Relaxed structures: P-6m2 WC(10-10) on Fm-3m Al(100)

1 cell of WC(10-10) on 1 of Al(100), with [1-210] along [011]; the film is strained by −0.7% and −3.2% in the plane and +1.1% along its normal. The learned potential PET-MAD placed the film on the substrate, for up to three pairs of terminations. DFT then relaxed up to 6 Å on each side of the interface, with the rest of the substrate held and the rest of the film rigid, and the same atoms of each slab alone.

The interface (6 Al, 5 C and 5 W atoms), relaxed in r2SCAN+rVV10:
16
Lattice="2.8127 0 0 0 2.8127 0 0 0 35.84" pbc="T T F"
Al 1.404 1.403 6.655
Al 2.81 2.811 8.685
Al 1.406 1.406 10.699
Al 2.812 0.002 12.673
Al 1.406 1.409 14.613
Al 2.812 0.006 16.566
C 2.812 1.413 18.103
W 1.406 0.006 18.963
C 1.406 1.413 20.641
W 2.812 0.007 21.499
C 0.001 1.413 23.177
W 1.404 0.008 24.037
C 1.402 1.413 25.722
W 2.808 0.008 26.591
C 2.804 1.412 28.293
W 1.398 0.007 29.064

The strained slab of P-6m2 WC(10-10) alone (5 C and 5 W atoms), relaxed in r2SCAN+rVV10:
10
Lattice="2.8127 0 0 0 2.8127 0 0 0 24" pbc="T T F"
C 2.811 1.418 6.608
W 1.405 0.011 7.259
C 1.405 1.418 8.967
W 2.811 0.011 9.818
C 2.812 1.417 11.502
W 1.403 0.012 12.362
C 1.401 1.417 14.047
W 2.807 0.013 14.916
C 2.803 1.417 16.618
W 1.397 0.012 17.389
